Relaxed structures: Cu3TaS2Te2

Hydrostatic pressure was applied to Cu3TaS2Te2. The atoms and the lattice relaxed at each pressure.

Cu3TaS2Te2 (Cmm2), at 2 GPa, relaxed in r2SCAN:
{"group": "Cmm2", "cell": {"a": 7.892, "b": 8.14, "c": 5.596}, "sites": [["Cu", "2a", 0, 0, 0.0061], ["Cu", "4c", 0.25, 0.25, 0.5367], ["S", "4e", 0, 0.23, 0.7559], ["Ta", "2a", 0, 0, 0.5152], ["Te", "4d", 0.2246, 0.5, 0.2486]]}

Cu3TaS2Te2 (Cmm2), at 2 GPa, relaxed in PBEsol:
{"group": "Cmm2", "cell": {"a": 7.787, "b": 8.029, "c": 5.522}, "sites": [["Cu", "2a", 0, 0, 0.0051], ["Cu", "4c", 0.25, 0.25, 0.5375], ["S", "4e", 0, 0.233, 0.7592], ["Ta", "2a", 0, 0, 0.5144], ["Te", "4d", 0.2209, 0.5, 0.2453]]}

Cu3TaS2Te2 (Cmm2), at 4 GPa, relaxed in r2SCAN:
{"group": "Cmm2", "cell": {"a": 7.828, "b": 8.006, "c": 5.52}, "sites": [["Cu", "2a", 0, 0, 0.0064], ["Cu", "4c", 0.25, 0.25, 0.538], ["S", "4e", 0, 0.2339, 0.7588], ["Ta", "2a", 0, 0, 0.5143], ["Te", "4d", 0.2222, 0.5, 0.2446]]}

Cu3TaS2Te2 (Cmm2), at 4 GPa, relaxed in PBEsol:
{"group": "Cmm2", "cell": {"a": 7.733, "b": 7.895, "c": 5.449}, "sites": [["Cu", "2a", 0, 0, 0.0055], ["Cu", "4c", 0.25, 0.25, 0.539], ["S", "4e", 0, 0.237, 0.7622], ["Ta", "2a", 0, 0, 0.5134], ["Te", "4d", 0.2187, 0.5, 0.2411]]}

Cu3TaS2Te2 (Cmm2), at 6 GPa, relaxed in r2SCAN:
{"group": "Cmm2", "cell": {"a": 7.774, "b": 7.888, "c": 5.456}, "sites": [["Cu", "2a", 0, 0, 0.0066], ["Cu", "4c", 0.25, 0.25, 0.5392], ["S", "4e", 0, 0.2375, 0.7613], ["Ta", "2a", 0, 0, 0.5135], ["Te", "4d", 0.2203, 0.5, 0.2412]]}

Cu3TaS2Te2 (Cmm2), at 6 GPa, relaxed in PBEsol:
{"group": "Cmm2", "cell": {"a": 7.69, "b": 7.775, "c": 5.388}, "sites": [["Cu", "2a", 0, 0, 0.0058], ["Cu", "4c", 0.25, 0.25, 0.5406], ["S", "4e", 0, 0.2408, 0.7647], ["Ta", "2a", 0, 0, 0.5124], ["Te", "4d", 0.2169, 0.5, 0.2375]]}
